Relaxed point defects in Zn6Mg4Al5NaLi4Te20 (I-4)

Each is one defect in a periodic cell, named by the atoms that it adds and removes. Nearby atoms may have rearranged, and its site needn't be the most stable one. Unless it was free, the lattice is the bulk crystal's, which may come from another functional.

Te in place of one Li atom (Al10Li7Mg8Na2Te41Zn12, charge -1), loosely relaxed in r2SCAN:
80
Lattice="0 0 12.3739 14.0708 0 0 0 14.0708 0" pbc="T T T"
Al 4.118 1.315 0.016
Al 12.601 4.111 0.047
Al 7.055 7 0.002
Mg 11.291 8.384 0.03
Al 1.505 9.865 0.038
Zn 14.058 14.001 0.038
Mg 5.669 11.242 0.116
Te 6.099 2.314 1.439
Te 2.104 0.559 1.549
Te 0.593 4.908 1.485
Te 13.564 9.051 1.545
Te 8.014 11.868 1.495
Te 11.933 13.327 1.519
Te 10.574 3.422 1.58
Te 5.012 6.382 1.57
Te 9.067 7.668 1.583
Te 3.452 10.519 1.688
Na 7.054 0.082 3.03
Li 1.365 2.755 2.98
Zn 8.585 9.829 3.036
Li 12.727 11.185 3.024
Zn 11.252 1.321 3.052
Zn 5.553 4.318 3.13
Li 9.786 5.545 3.127
Zn 0.046 6.948 3.11
Zn 2.757 12.618 3.138
Li 4.229 8.367 3.281
Te 13.355 1.899 4.537
Te 3.461 3.494 4.536
Te 11.945 6.421 4.557
Te 6.504 9.316 4.56
Te 10.629 10.435 4.599
Te 0.693 11.979 4.638
Te 7.658 4.844 4.705
Te 2.062 7.411 4.75
Te 4.813 13.258 4.674
Te 9.259 0.854 4.76
Mg 12.374 4.061 6.024
Zn 7.413 7.141 6.064
Al 11.351 8.431 6.152
Mg 1.522 9.776 6.195
Al 5.66 11.281 6.169
Mg 9.884 12.622 6.206
Al 14.067 14.009 6.165
Mg 4.228 1.422 6.265
Al 8.33 2.799 6.291
Al 2.582 5.245 6.317
Te 5.1 7.411 7.159
Te 0.428 4.572 7.647
Te 1.948 0.686 7.744
Te 9.361 7.725 7.708
Te 13.313 9.219 7.706
Te 7.654 11.938 7.749
Te 10.329 3.521 7.811
Te 3.614 10.813 7.778
Te 12.092 13.344 7.772
Te 6.407 2.068 7.874
Te 4.171 5.174 8.362
Li 8.535 9.837 9.234
Li 11.215 1.385 9.265
Zn 1.19 2.676 9.326
Zn 9.703 5.607 9.33
Na 0.129 6.926 9.349
Zn 4.476 8.811 9.316
Zn 12.752 11.271 9.287
Zn 7.041 14.027 9.258
Li 2.798 12.81 9.4
Te 7.535 5.059 10.698
Te 9.126 0.562 10.8
Te 3.299 3.222 10.838
Te 2.425 7.975 10.839
Te 10.662 10.611 10.773
Te 13.273 2.024 10.935
Te 11.803 6.092 10.885
Te 6.517 9.128 10.906
Te 0.709 11.903 10.897
Te 4.984 13.415 10.883
Mg 8.361 2.875 12.248
Mg 2.878 5.58 12.287
Al 9.95 12.635 12.293

Te in place of one Li atom (Al10Li7Mg8Na2Te41Zn12, charge -3), loosely relaxed in r2SCAN:
80
Lattice="0 0 12.3739 14.0708 0 0 0 14.0708 0" pbc="T T T"
Al 12.596 4.12 0.032
Mg 2.909 5.482 0.021
Al 4.154 1.372 0.064
Al 1.51 9.867 0.091
Zn 0.043 14.015 0.104
Mg 5.714 11.247 0.185
Te 6.21 2.175 1.52
Te 0.549 4.918 1.513
Te 9.196 7.604 1.464
Te 8.095 11.934 1.5
Te 11.967 13.355 1.543
Te 2.187 0.468 1.595
Te 10.566 3.42 1.561
Te 5.102 6.294 1.57
Te 13.534 9.076 1.553
Te 3.466 10.519 1.715
Li 1.235 2.645 2.851
Zn 8.752 9.791 2.862
Zn 11.207 1.318 3.071
Zn 5.605 4.213 3.123
Zn 0.06 7 3.126
Li 12.764 11.218 3.059
Li 9.75 5.529 3.159
Li 4.348 8.345 3.217
Zn 2.903 12.577 3.332
Na 6.766 13.916 3.268
Te 3.345 3.448 4.262
Te 6.684 9.302 4.258
Te 13.316 1.909 4.556
Te 11.949 6.434 4.554
Te 10.673 10.446 4.588
Te 9.186 0.81 4.703
Te 2.101 7.554 4.683
Te 0.692 11.983 4.692
Te 7.617 4.835 4.763
Te 4.73 13.013 5.093
Zn 7.249 7.266 5.929
Al 2.668 5.302 6.048
Mg 12.476 4.124 6.05
Al 11.314 8.433 6.157
Mg 9.795 12.585 6.214
Al 0.021 14.037 6.187
Al 8.378 2.769 6.288
Mg 1.579 9.841 6.35
Al 5.481 10.756 6.405
Mg 4.139 2.335 6.713
Te 5.138 8.18 7.126
Te 0.581 4.667 7.565
Te 9.287 7.688 7.642
Te 1.975 0.782 7.745
Te 13.274 9.219 7.717
Te 10.413 3.5 7.767
Te 4.424 4.951 7.763
Te 7.623 11.747 7.758
Te 12.071 13.352 7.75
Te 6.597 1.924 7.949
Te 3.324 10.982 8.189
Li 11.315 1.405 9.287
Zn 1.32 2.795 9.317
Zn 9.7 5.586 9.252
Na 0.188 6.948 9.299
Li 8.501 9.734 9.287
Zn 12.733 11.289 9.278
Zn 7.103 13.821 9.258
Zn 4.287 8.879 9.475
Li 2.71 13.074 9.634
Te 7.56 5.027 10.67
Te 9.194 0.544 10.759
Te 3.487 3.278 10.813
Te 11.851 6.053 10.786
Te 10.655 10.615 10.77
Te 13.397 2.063 10.951
Te 2.37 7.872 10.991
Te 6.46 9.111 10.977
Te 0.65 11.899 10.961
Te 5.041 13.435 10.96
Mg 8.36 2.828 12.223
Mg 11.373 8.356 12.291
Al 10.005 12.668 12.289
Al 7.099 6.972 12.352

Te in place of one Li atom (Al10Li7Mg8Na2Te41Zn12, charge -2, atomic moments summing to 0.5 μB), loosely relaxed in r2SCAN:
80
Lattice="0 0 12.3739 14.0708 0 0 0 14.0708 0" pbc="T T T"
Al 4.129 1.364 0.029
Al 12.616 4.117 0.033
Al 1.479 9.872 0.087
Zn 0.004 14.019 0.077
Mg 5.687 11.26 0.167
Te 6.153 2.247 1.477
Te 0.589 4.904 1.505
Te 9.158 7.625 1.486
Te 8.066 11.924 1.477
Te 11.919 13.355 1.503
Te 2.137 0.55 1.577
Te 10.577 3.432 1.561
Te 5.049 6.328 1.572
Te 13.53 9.062 1.571
Te 3.443 10.527 1.703
Zn 8.729 9.819 2.888
Li 1.342 2.731 2.981
Li 12.726 11.223 3.024
Zn 11.206 1.32 3.051
Zn 5.578 4.259 3.131
Li 9.767 5.546 3.14
Zn 0.064 6.967 3.125
Li 4.294 8.356 3.243
Zn 2.796 12.611 3.21
Na 6.899 14.033 3.15
Te 6.649 9.299 4.308
Te 13.321 1.883 4.529
Te 3.467 3.429 4.502
Te 11.952 6.419 4.558
Te 10.659 10.445 4.594
Te 9.205 0.835 4.741
Te 7.629 4.858 4.733
Te 2.104 7.452 4.727
Te 0.677 11.97 4.654
Te 4.792 12.996 4.852
Zn 7.343 7.252 5.945
Mg 12.384 4.058 6.023
Mg 4.221 1.303 6.218
Al 2.642 5.261 6.235
Al 11.33 8.427 6.152
Mg 9.787 12.585 6.215
Al 14.039 13.999 6.171
Al 8.301 2.792 6.285
Mg 1.527 9.788 6.276
Al 5.533 10.8 6.358
Te 5.18 7.973 7.162
Te 0.491 4.564 7.57
Te 1.92 0.711 7.734
Te 9.316 7.714 7.664
Te 13.284 9.198 7.723
Te 10.326 3.5 7.792
Te 7.576 11.852 7.76
Te 12.045 13.332 7.756
Te 6.356 2.071 7.852
Te 3.376 10.94 8.028
Te 4.265 5.372 8.175
Zn 6.999 13.996 9.206
Li 11.275 1.398 9.273
Zn 1.29 2.745 9.315
Zn 9.719 5.612 9.292
Na 0.237 6.896 9.266
Li 8.491 9.794 9.256
Zn 12.729 11.272 9.278
Zn 4.328 8.909 9.458
Li 2.716 12.982 9.561
Te 9.127 0.581 10.726
Te 7.563 5.047 10.68
Te 3.437 3.273 10.78
Te 11.875 6.071 10.804
Te 10.644 10.609 10.758
Te 13.361 2.047 10.931
Te 0.653 11.903 10.945
Te 4.999 13.438 10.927
Te 2.368 7.934 10.953
Te 6.472 9.129 10.969
Mg 8.366 2.859 12.233
Al 9.956 12.675 12.241
Mg 2.897 5.531 12.325
Mg 11.354 8.363 12.315
Al 7.072 6.984 12.366

Te in place of one Mg atom (Al10Li8Mg7Na2Te41Zn12, charge +2), loosely relaxed in r2SCAN:
80
Lattice="0 0 12.3739 14.0708 0 0 0 14.0708 0" pbc="T T T"
Al 4.116 1.53 0.043
Al 12.637 4.157 0.037
Mg 2.807 5.607 0.046
Mg 11.29 8.426 0.032
Al 7.075 6.938 0.089
Te 2.104 0.685 1.514
Te 6.155 2.299 1.466
Te 11.928 13.402 1.52
Te 10.641 3.463 1.594
Te 0.565 4.931 1.571
Te 5.028 6.359 1.595
Te 9.068 7.688 1.598
Te 13.523 9.135 1.589
Te 8.073 11.811 1.579
Te 3.273 10.581 1.712
Na 7.008 0.062 3.11
Zn 11.332 1.411 3.098
Li 1.432 2.834 3.082
Zn 5.659 4.304 3.15
Li 9.874 5.578 3.14
Zn 0.004 7.011 3.109
Li 12.632 11.255 3.053
Li 4.234 8.409 3.165
Zn 8.432 9.635 3.227
Zn 2.702 12.79 3.17
Te 13.415 2.002 4.605
Te 3.575 3.61 4.592
Te 11.972 6.471 4.623
Te 2.095 7.599 4.629
Te 10.501 10.479 4.591
Te 0.638 12.061 4.615
Te 9.296 0.891 4.711
Te 7.726 4.91 4.687
Te 6.333 9.14 4.714
Te 4.784 13.185 4.721
Al 14.066 0.01 6.187
Mg 4.211 1.418 6.218
Al 8.484 2.885 6.216
Mg 12.673 4.222 6.154
Al 2.868 5.591 6.156
Zn 7.04 7.001 6.208
Al 11.193 8.464 6.151
Mg 1.385 9.836 6.154
Al 5.595 11.189 6.221
Mg 9.86 12.688 6.219
Te 6.461 2.126 7.741
Te 0.889 4.773 7.665
Te 4.905 6.331 7.695
Te 9.163 7.713 7.687
Te 13.172 9.294 7.659
Te 7.601 11.967 7.741
Te 2.003 0.658 7.763
Te 10.467 3.58 7.781
Te 3.598 10.501 7.776
Te 12.068 13.421 7.765
Zn 7.11 0.033 9.185
Zn 4.216 8.39 9.189
Li 8.561 9.893 9.196
Li 11.259 1.45 9.293
Zn 1.353 2.726 9.278
Li 5.595 4.213 9.268
Zn 9.809 5.661 9.254
Na 0.015 7.039 9.28
Zn 12.687 11.343 9.251
Li 2.753 12.604 9.268
Te 6.446 8.875 10.69
Te 4.885 13.673 10.689
Te 9.124 0.586 10.793
Te 3.445 3.424 10.756
Te 7.704 5.058 10.762
Te 10.634 10.632 10.776
Te 13.38 2.131 10.869
Te 11.823 6.148 10.9
Te 2.291 7.916 10.915
Te 0.658 11.955 10.861
Mg 8.452 2.847 12.336
Al 1.353 9.896 12.335
Te 5.661 11.248 12.334
Al 10.007 12.677 12.255
Zn 14.047 0.016 12.359

Te in place of one Mg atom (Al10Li8Mg7Na2Te41Zn12, charge +1, atomic moments summing to 0.6 μB), loosely relaxed in r2SCAN:
80
Lattice="0 0 12.3739 14.0708 0 0 0 14.0708 0" pbc="T T T"
Al 4.097 1.579 0.023
Al 12.633 4.163 0.039
Mg 11.27 8.416 0.025
Al 1.385 9.955 0.034
Mg 2.788 5.667 0.062
Al 7.066 6.86 0.081
Te 2.107 0.724 1.528
Te 6.141 2.292 1.488
Te 11.984 13.415 1.521
Te 10.645 3.456 1.604
Te 0.549 4.95 1.578
Te 5.024 6.357 1.619
Te 9.058 7.648 1.593
Te 13.483 9.143 1.581
Te 3.343 10.633 1.635
Te 8.164 11.773 1.595
Zn 11.325 1.395 3.102
Li 1.409 2.851 3.092
Zn 14.069 7.047 3.105
Li 4.214 8.49 3.099
Li 12.626 11.254 3.074
Zn 2.7 12.728 3.095
Na 6.953 14.055 3.057
Zn 5.641 4.294 3.158
Li 9.877 5.567 3.153
Zn 8.439 9.587 3.245
Te 13.394 2.004 4.618
Te 3.558 3.599 4.607
Te 11.977 6.474 4.629
Te 2.108 7.614 4.611
Te 10.49 10.467 4.62
Te 0.641 12.079 4.62
Te 9.252 0.869 4.672
Te 7.717 4.914 4.687
Te 6.319 9.145 4.715
Te 4.747 13.176 4.73
Al 2.861 5.602 6.146
Mg 1.403 9.854 6.144
Al 14.057 0.013 6.198
Mg 4.199 1.402 6.233
Al 8.47 2.874 6.194
Mg 12.663 4.225 6.159
Zn 7.031 7.014 6.211
Al 11.205 8.457 6.17
Al 5.588 11.198 6.231
Mg 9.82 12.691 6.229
Te 6.461 2.133 7.726
Te 0.876 4.79 7.656
Te 4.892 6.335 7.694
Te 9.171 7.699 7.689
Te 13.193 9.299 7.659
Te 1.982 0.67 7.785
Te 10.457 3.559 7.766
Te 3.602 10.496 7.798
Te 7.572 11.984 7.775
Te 12.045 13.422 7.764
Zn 7.021 0.055 9.243
Zn 4.22 8.385 9.231
Li 8.532 9.873 9.2
Li 11.237 1.442 9.312
Zn 1.357 2.757 9.287
Li 5.587 4.209 9.266
Zn 9.783 5.63 9.256
Na 0.017 7.045 9.298
Zn 12.692 11.349 9.258
Li 2.761 12.618 9.293
Te 6.502 8.714 10.654
Te 4.819 13.754 10.71
Te 9.116 0.543 10.811
Te 3.418 3.508 10.772
Te 7.719 4.955 10.787
Te 10.632 10.622 10.764
Te 13.374 2.147 10.865
Te 11.807 6.137 10.888
Te 2.267 7.96 10.937
Te 0.651 11.97 10.867
Te 6.113 11.306 12.025
Al 10.056 12.66 12.283
Zn 0.019 0.046 12.359
Mg 8.459 2.776 12.369

Na in place of one Te atom (Al10Li8Mg8Na3Te39Zn12, charge +1), relaxed in r2SCAN:
80
Lattice="0 0 12.3739 14.0708 0 0 0 14.0708 0" pbc="T T T"
Mg 2.792 5.692 0.028
Al 9.798 12.65 0.03
Zn 0.049 0.045 0.06
Te 13.373 9.112 1.397
Te 2.153 0.688 1.506
Te 6.16 2.227 1.522
Te 0.477 4.972 1.482
Te 5.046 6.378 1.543
Te 9.016 7.752 1.492
Te 11.869 13.482 1.514
Te 10.574 3.493 1.577
Te 3.361 10.608 1.576
Te 7.835 11.953 1.577
Li 1.483 2.877 2.955
Zn 14.004 7.099 2.985
Li 12.609 11.249 2.984
Zn 5.653 4.318 3.091
Li 9.762 5.642 3.068
Li 4.188 8.463 3.079
Zn 8.41 9.82 3.06
Zn 2.748 12.688 3.078
Zn 11.271 1.517 3.162
Na 7.336 0.242 3.396
Te 13.5 2.001 4.548
Te 11.9 6.528 4.549
Te 3.552 3.676 4.575
Te 2.035 7.62 4.568
Te 6.318 9.251 4.612
Te 10.472 10.533 4.585
Te 0.646 12.081 4.571
Te 4.825 13.256 4.621
Te 7.673 5.011 4.705
Te 9.493 1.29 5.155
Mg 13.396 4.515 5.625
Al 2.939 5.691 6.148
Zn 7.025 7.177 6.107
Al 11.146 8.517 6.143
Mg 1.398 9.869 6.132
Al 0.072 0.011 6.173
Mg 4.252 1.451 6.154
Al 5.584 11.267 6.163
Mg 9.828 12.768 6.225
Al 8.5 3.391 6.666
Te 13.182 9.254 7.65
Te 2.052 0.689 7.739
Te 0.98 4.882 7.738
Te 4.939 6.451 7.668
Te 9.161 7.656 7.658
Te 3.594 10.558 7.734
Te 7.587 12.008 7.719
Te 12.112 13.44 7.749
Te 6.41 2.155 7.785
Na 11.012 2.279 8.63
Zn 9.33 5.081 8.562
Zn 7.022 0.039 9.245
Li 5.447 4.245 9.243
Zn 4.292 8.495 9.238
Li 8.448 9.849 9.202
Zn 12.696 11.281 9.224
Zn 1.415 2.721 9.274
Li 2.828 12.666 9.307
Na 13.916 7.022 9.448
Te 11.505 5.864 10.612
Li 11.903 13.797 10.557
Te 7.587 5.01 10.695
Te 9.157 0.6 10.772
Te 13.379 2.127 10.827
Te 3.407 3.441 10.832
Te 6.355 9.095 10.784
Te 10.577 10.709 10.764
Te 0.641 11.991 10.849
Te 4.95 13.523 10.805
Te 2.241 7.964 10.85
Mg 11.171 8.265 12.155
Al 4.185 1.442 12.345
Mg 8.366 2.864 12.305
Al 12.528 4.177 12.323
Al 7.018 7.038 12.289
Al 1.383 9.921 12.369
Mg 5.595 11.286 12.37

Na in place of one Te atom (Al10Li8Mg8Na3Te39Zn12, charge +3), relaxed in r2SCAN:
80
Lattice="0 0 12.3739 14.0708 0 0 0 14.0708 0" pbc="T T T"
Mg 8.357 2.77 0.048
Mg 5.607 11.25 0.032
Zn 14.061 14.043 0.019
Al 12.59 4.137 0.124
Mg 2.791 5.64 0.061
Al 6.967 7.068 0.058
Mg 11.235 8.501 0.08
Al 1.429 9.93 0.052
Te 2.14 0.583 1.485
Te 7.893 11.818 1.534
Te 11.903 13.371 1.503
Te 6.102 2.173 1.571
Te 10.566 3.483 1.642
Te 4.965 6.408 1.616
Te 9.003 7.703 1.589
Te 13.468 9.237 1.596
Te 3.413 10.562 1.638
Te 0.532 4.925 1.694
Zn 11.424 1.408 2.965
Li 1.495 2.649 2.972
Zn 5.519 4.287 3.009
Zn 13.986 7.162 3.023
Li 9.818 5.649 3.111
Zn 8.385 9.759 3.123
Zn 2.782 12.65 3.106
Na 7.272 0.01 3.245
Li 4.152 8.452 3.197
Li 12.608 11.304 3.166
Te 13.429 2.023 4.608
Te 3.498 3.649 4.639
Te 11.969 6.431 4.646
Te 10.464 10.42 4.623
Te 0.683 12.092 4.621
Te 7.607 4.919 4.663
Te 2.026 7.531 4.698
Te 6.328 9.155 4.701
Te 4.835 13.194 4.691
Mg 0.279 4.76 4.869
Te 9.498 1.053 5.016
Al 7.695 2.649 5.839
Na 11.128 3.691 5.882
Mg 4.031 1.322 6.195
Zn 6.951 7.085 6.234
Al 11.247 8.472 6.195
Mg 1.367 9.869 6.178
Al 5.555 11.184 6.233
Al 0.013 14.06 6.208
Al 2.974 5.633 6.321
Mg 9.821 12.555 6.315
Te 0.889 4.732 7.611
Te 9.202 7.56 7.658
Te 13.172 9.331 7.705
Te 1.939 0.621 7.843
Te 6.257 2.03 7.826
Te 4.953 6.404 7.815
Te 3.571 10.483 7.789
Te 7.564 11.905 7.781
Te 12.054 13.409 7.754
Na 0.041 7.026 9.181
Li 8.467 9.759 9.228
Zn 1.411 2.738 9.306
Li 5.558 4.236 9.3
Zn 12.661 11.357 9.339
Li 2.794 12.586 9.332
Zn 6.98 13.946 9.316
Zn 4.262 8.482 9.364
Li 11.374 1.089 9.649
Zn 9.657 6.126 9.771
Te 9.04 0.571 10.835
Te 3.45 3.431 10.835
Te 6.373 9.052 10.831
Te 10.562 10.647 10.776
Te 4.892 13.46 10.831
Te 13.427 2.182 10.943
Te 7.641 5.014 10.887
Te 2.205 7.912 10.935
Te 0.654 11.941 10.886
Te 11.922 6.183 10.963
Al 4.143 1.391 12.352
Al 9.844 12.615 12.357

Na in place of one Te atom (Al10Li8Mg8Na3Te39Zn12, charge -1), relaxed in r2SCAN:
80
Lattice="0 0 12.3739 14.0708 0 0 0 14.0708 0" pbc="T T T"
Mg 8.494 2.931 0.029
Mg 2.79 5.819 0.002
Mg 11.194 8.469 0
Al 1.399 9.871 0.029
Al 12.637 4.199 0.051
Te 6.087 2.359 1.423
Te 7.909 11.835 1.41
Te 13.408 9.198 1.543
Te 11.926 13.435 1.496
Te 2.078 0.753 1.554
Te 0.573 4.977 1.551
Te 5.028 6.397 1.61
Te 9.029 7.69 1.582
Te 3.39 10.658 1.598
Te 10.657 3.53 1.666
Na 6.988 0.045 2.996
Zn 13.982 7.088 3.023
Zn 8.472 9.826 3.037
Zn 11.339 1.402 3.093
Li 4.197 8.52 3.132
Li 12.623 11.302 3.073
Zn 2.739 12.725 3.069
Li 1.496 2.946 3.172
Zn 5.608 4.359 3.206
Li 9.743 5.642 3.241
Te 1.985 7.666 4.525
Te 13.402 2.05 4.62
Te 11.937 6.51 4.622
Te 6.412 9.305 4.581
Te 10.516 10.5 4.601
Te 0.643 12.148 4.59
Te 9.278 0.846 4.677
Te 4.741 13.305 4.706
Te 3.548 3.823 4.819
Te 7.629 4.945 4.835
Mg 1.44 9.917 6.071
Al 5.563 11.246 6.128
Al 14.046 0.042 6.199
Mg 4.094 1.474 6.225
Al 8.468 2.857 6.152
Mg 12.604 4.262 6.156
Al 11.283 8.535 6.179
Mg 9.827 12.66 6.242
Al 2.77 5.954 6.43
Zn 6.847 7.669 6.771
Zn 4.508 7.555 7.389
Na 5.765 4.958 7.505
Te 6.463 1.982 7.706
Te 0.731 4.809 7.727
Te 13.286 9.34 7.669
Te 3.717 10.191 7.66
Te 7.572 11.937 7.75
Te 1.965 0.631 7.825
Te 10.414 3.564 7.769
Te 9.323 7.827 7.773
Te 12.046 13.435 7.771
Zn 9.771 5.666 9.244
Li 2.854 12.432 9.236
Li 11.233 1.456 9.312
Zn 1.322 2.764 9.278
Zn 12.727 11.365 9.289
Zn 7.021 13.968 9.321
Na 0.077 7.128 9.437
Li 8.419 9.858 9.392
Li 6.016 2.941 10.261
Te 7.659 5.072 10.741
Te 6.27 8.943 10.713
Te 9.094 0.647 10.825
Te 3.401 3.485 10.766
Te 10.618 10.714 10.757
Te 4.887 13.503 10.837
Te 13.354 2.154 10.892
Te 11.788 6.158 10.898
Te 2.387 8.071 10.883
Te 0.69 11.971 10.887
Mg 5.625 11.109 12.281
Al 9.905 12.685 12.327
Zn 14.064 0.022 12.366
Al 4.055 1.464 12.351
Al 6.991 7.129 12.361

Na in place of one Te atom (Al10Li8Mg8Na3Te39Zn12, charge -3), relaxed in r2SCAN:
80
Lattice="0 0 12.3739 14.0708 0 0 0 14.0708 0" pbc="T T T"
Al 12.658 4.236 0.031
Al 7.126 7.08 0.044
Mg 11.251 8.467 0.033
Al 1.342 9.968 0.071
Te 6.086 2.258 1.333
Te 2.075 0.713 1.436
Te 0.64 5.036 1.463
Te 5.057 6.378 1.546
Te 7.936 11.833 1.471
Te 11.893 13.425 1.466
Te 10.653 3.513 1.594
Te 13.432 9.198 1.628
Te 3.374 10.66 1.614
Te 9.101 7.725 1.663
Na 7.047 0.084 3.015
Li 1.351 2.87 2.956
Zn 2.719 12.763 3.048
Zn 11.297 1.403 3.063
Zn 5.57 4.23 3.062
Zn 0.096 7.086 3.119
Li 4.187 8.482 3.123
Li 12.589 11.322 3.076
Li 9.853 5.613 3.209
Zn 8.406 9.803 3.165
Te 3.452 3.572 4.468
Te 13.372 2.013 4.572
Te 7.67 4.786 4.566
Te 12.025 6.504 4.623
Te 6.312 9.301 4.643
Te 10.527 10.472 4.631
Te 0.65 12.107 4.567
Te 4.749 13.356 4.63
Te 9.301 0.818 4.717
Te 2.147 7.531 4.688
Al 8.365 2.84 6.135
Mg 12.556 4.209 6.148
Mg 1.54 9.876 6.069
Al 5.522 11.315 6.088
Al 14.058 0.016 6.158
Mg 4.129 1.503 6.162
Al 11.309 8.496 6.219
Mg 9.844 12.634 6.248
Al 3.158 5.471 6.446
Na 5.02 7.797 7.102
Zn 7.085 5.798 7.351
Te 0.758 4.692 7.59
Te 6.363 2.172 7.744
Te 10.33 3.601 7.743
Te 9.276 7.781 7.655
Te 13.342 9.346 7.653
Te 3.689 10.458 7.716
Te 7.546 12.026 7.701
Te 1.961 0.651 7.757
Te 12.064 13.434 7.762
Li 5.195 4.659 8.769
Zn 6.961 0.039 9.223
Li 8.463 9.869 9.205
Li 2.808 12.545 9.219
Li 11.195 1.49 9.256
Zn 1.272 2.759 9.251
Zn 9.773 5.762 9.276
Na 0.167 7.02 9.262
Zn 12.72 11.342 9.27
Zn 4.791 6.873 10.028
Te 3.416 3.397 10.66
Te 10.61 10.667 10.74
Te 9.087 0.595 10.771
Te 7.721 5.075 10.807
Te 6.463 9.05 10.846
Te 4.901 13.438 10.774
Te 13.307 2.174 10.866
Te 11.866 6.211 10.864
Te 2.285 8.157 10.902
Te 0.653 12.011 10.866
Al 4.09 1.413 12.222
Mg 2.907 5.766 12.172
Zn 14.015 0.049 12.328
Mg 8.441 2.871 12.323
Al 9.879 12.657 12.292
Mg 5.617 11.2 12.36

Na in place of one Te atom (Al10Li8Mg8Na3Te39Zn12, charge +2, atomic moments summing to 0.4 μB), relaxed in r2SCAN:
80
Lattice="0 0 12.3739 14.0708 0 0 0 14.0708 0" pbc="T T T"
Mg 8.368 2.771 0.048
Mg 5.613 11.262 0.028
Zn 0.005 14.042 0.031
Mg 2.782 5.643 0.076
Al 6.954 7.082 0.059
Mg 11.25 8.501 0.075
Al 1.447 9.93 0.062
Al 12.599 4.106 0.156
Te 2.148 0.604 1.503
Te 7.919 11.793 1.512
Te 11.929 13.353 1.508
Te 6.11 2.22 1.566
Te 4.957 6.421 1.618
Te 9.005 7.727 1.568
Te 13.488 9.21 1.6
Te 3.427 10.58 1.649
Te 10.575 3.444 1.666
Te 0.545 4.898 1.715
Zn 11.301 1.313 3.036
Zn 14.008 7.132 3.038
Li 1.497 2.635 3.065
Zn 5.617 4.348 3.061
Li 9.798 5.667 3.053
Zn 8.391 9.757 3.141
Zn 2.799 12.671 3.129
Li 4.159 8.465 3.21
Li 12.628 11.286 3.168
Na 7.256 14.068 3.188
Te 13.362 2.03 4.636
Te 11.955 6.434 4.639
Te 10.48 10.408 4.631
Te 0.69 12.115 4.63
Te 3.558 3.648 4.655
Te 7.68 4.935 4.68
Te 2.031 7.538 4.705
Te 6.338 9.16 4.719
Te 4.848 13.204 4.721
Te 9.464 0.969 4.984
Mg 0.161 4.724 4.981
Al 7.228 2.403 5.411
Na 10.717 3.703 5.587
Al 0.022 0.023 6.222
Zn 6.984 7.048 6.205
Al 11.252 8.465 6.211
Mg 1.388 9.883 6.176
Al 5.58 11.197 6.244
Mg 4.216 1.381 6.288
Al 2.994 5.622 6.305
Mg 9.825 12.576 6.284
Te 0.93 4.752 7.653
Te 9.21 7.581 7.684
Te 13.196 9.319 7.704
Te 1.991 0.645 7.818
Te 4.969 6.415 7.8
Te 3.583 10.498 7.797
Te 7.582 11.924 7.795
Te 12.069 13.397 7.76
Te 6.412 2.101 7.892
Na 0.006 7.013 9.219
Li 8.466 9.785 9.239
Zn 1.418 2.715 9.317
Li 5.546 4.239 9.297
Zn 4.262 8.477 9.349
Zn 12.689 11.357 9.33
Li 2.816 12.615 9.341
Zn 6.984 14.002 9.3
Li 11.359 1.133 9.592
Zn 9.649 6.116 9.777
Te 9.069 0.565 10.849
Te 3.443 3.445 10.848
Te 6.363 9.063 10.824
Te 10.592 10.641 10.763
Te 4.913 13.48 10.85
Te 13.422 2.166 10.946
Te 7.63 5.024 10.9
Te 2.207 7.914 10.934
Te 0.678 11.939 10.892
Te 11.907 6.151 10.997
Al 4.158 1.415 12.365
Al 9.881 12.61 12.355

Na in place of one Te atom (Al10Li8Mg8Na3Te39Zn12, charge -2, atomic moments summing to 0.4 μB), relaxed in r2SCAN:
80
Lattice="0 0 12.3739 14.0708 0 0 0 14.0708 0" pbc="T T T"
Al 12.665 4.182 0.025
Al 1.403 9.952 0.004
Al 7.142 7.057 0.073
Te 2.092 0.694 1.445
Te 6.108 2.267 1.364
Te 0.652 4.987 1.436
Te 7.969 11.807 1.403
Te 13.461 9.186 1.526
Te 11.924 13.419 1.467
Te 10.643 3.501 1.596
Te 5.098 6.356 1.578
Te 3.401 10.636 1.588
Te 9.137 7.687 1.659
Na 7.054 0.019 2.983
Li 1.361 2.844 2.961
Zn 14.04 7.038 2.982
Li 12.631 11.287 3.045
Zn 2.738 12.743 3.042
Zn 11.27 1.385 3.062
Zn 5.675 4.258 3.133
Li 4.213 8.464 3.084
Zn 8.456 9.806 3.108
Li 9.732 5.553 3.266
Te 13.374 1.981 4.545
Te 3.474 3.571 4.473
Te 2.037 7.569 4.498
Te 6.325 9.359 4.528
Te 11.974 6.486 4.581
Te 10.547 10.484 4.603
Te 0.683 12.071 4.561
Te 4.738 13.392 4.642
Te 9.25 0.873 4.719
Te 7.56 4.948 4.797
Al 5.524 11.324 6.035
Mg 12.514 4.18 6.079
Al 2.76 5.546 6.085
Mg 1.57 9.849 6.068
Al 14.065 14.061 6.132
Mg 4.14 1.523 6.226
Al 8.347 2.911 6.161
Al 11.32 8.499 6.175
Mg 9.836 12.661 6.21
Na 6.439 8.258 7.363
Te 0.695 4.67 7.567
Te 13.368 9.311 7.613
Te 10.369 3.561 7.741
Te 3.787 10.273 7.661
Te 7.545 12.015 7.678
Te 12.077 13.401 7.729
Te 1.972 0.6 7.751
Te 6.372 2.201 7.797
Zn 4.236 6.411 7.818
Te 9.396 7.799 7.752
Li 2.882 12.431 9.138
Zn 6.972 0.033 9.225
Li 11.22 1.444 9.235
Zn 1.285 2.702 9.215
Zn 9.884 5.706 9.232
Li 8.611 9.944 9.238
Zn 12.778 11.323 9.226
Na 0.157 7.007 9.261
Li 5.573 4.431 9.433
Zn 4.872 7.068 10.046
Te 9.108 0.59 10.746
Te 3.387 3.361 10.692
Te 10.697 10.689 10.744
Te 13.323 2.134 10.843
Te 7.821 5.094 10.805
Te 6.533 9.029 10.839
Te 0.714 11.995 10.823
Te 4.908 13.432 10.76
Te 11.904 6.168 10.873
Te 2.348 8.085 10.855
Mg 2.979 5.742 12.198
Zn 14.049 0.018 12.315
Al 4.114 1.39 12.254
Mg 8.451 2.83 12.315
Mg 5.622 11.21 12.338
Al 9.927 12.67 12.274
Mg 11.25 8.443 12.365
